Relaxed structures: Fm-3m Ba2MgWO6(110) on F-43m ZnSe(110)

1 cell of Ba2MgWO6(110) on 2 of ZnSe(110), with [1-10] along [001]; the film is strained by −1.1% and −1.1% in the plane and +0.8% along its normal. The learned potential PET-MAD placed the film on the substrate, for up to three pairs of terminations. DFT then relaxed up to 6 Å on each side of the interface, with the rest of the substrate held and the rest of the film rigid, and the same atoms of each slab alone.

The strained slab of Fm-3m Ba2MgWO6(110) alone (14 Ba, 7 Mg, 42 O and 7 W atoms), relaxed in r2SCAN+rVV10:
70
Lattice="0 5.6447 0 -7.9828 0 0 0 0 33.6" pbc="T T F"
O -3.971 2.595 6.867
O -3.97 5.401 6.866
W -3.97 3.998 7.97
O -5.971 3.999 8.12
O -1.97 3.998 8.119
Ba -5.82 1.176 8.177
Ba -2.121 1.176 8.177
Mg -7.962 3.998 8.467
O -3.971 2.64 9.539
O -3.97 5.358 9.539
O -7.962 2.484 9.635
O -7.963 5.511 9.637
O -6.049 1.177 11.047
Mg -3.971 1.177 11.016
O -1.893 1.177 11.049
Ba -5.877 3.999 11.001
Ba -2.064 4 11.001
W -7.962 1.177 11.07
O -7.963 2.541 12.394
O -7.961 5.458 12.395
O -3.977 2.648 12.551
O -3.966 5.354 12.552
Ba -5.972 1.176 13.924
Ba -1.971 1.18 13.925
Mg -7.962 4 13.924
O -5.887 3.988 13.924
W -3.971 4 13.924
O -2.054 4.01 13.922
O -3.98 2.648 15.297
O -3.961 5.351 15.298
O -7.957 2.531 15.431
O -7.968 5.47 15.429
W -7.963 1.178 16.802
O -6.046 1.188 16.801
Mg -3.971 1.178 16.803
O -1.895 1.166 16.803
Ba -5.962 4.002 16.804
Ba -1.98 3.998 16.803
O -7.953 2.528 18.176
O -7.971 5.471 18.175
O -3.977 2.648 18.308
O -3.966 5.354 18.309
Ba -5.972 1.176 19.681
Ba -1.971 1.18 19.682
Mg -7.962 4 19.681
O -5.887 3.988 19.681
W -3.971 4 19.681
O -2.054 4.01 19.68
O -3.98 2.648 21.054
O -3.961 5.351 21.055
O -7.957 2.531 21.188
O -7.968 5.47 21.186
W -7.962 1.179 22.529
O -6.049 1.171 22.551
Mg -3.97 1.178 22.584
O -1.892 1.181 22.551
Ba -5.886 4 22.59
Ba -2.053 4 22.59
O -7.959 2.484 23.959
O -7.966 5.513 23.957
O -3.972 2.644 24.059
O -3.97 5.355 24.062
Mg -7.96 3.999 25.137
Ba -5.807 1.177 25.431
Ba -2.13 1.175 25.432
O -5.971 3.999 25.484
O -1.968 3.996 25.48
W -3.969 3.999 25.616
O -3.971 2.589 26.72
O -3.968 5.403 26.725
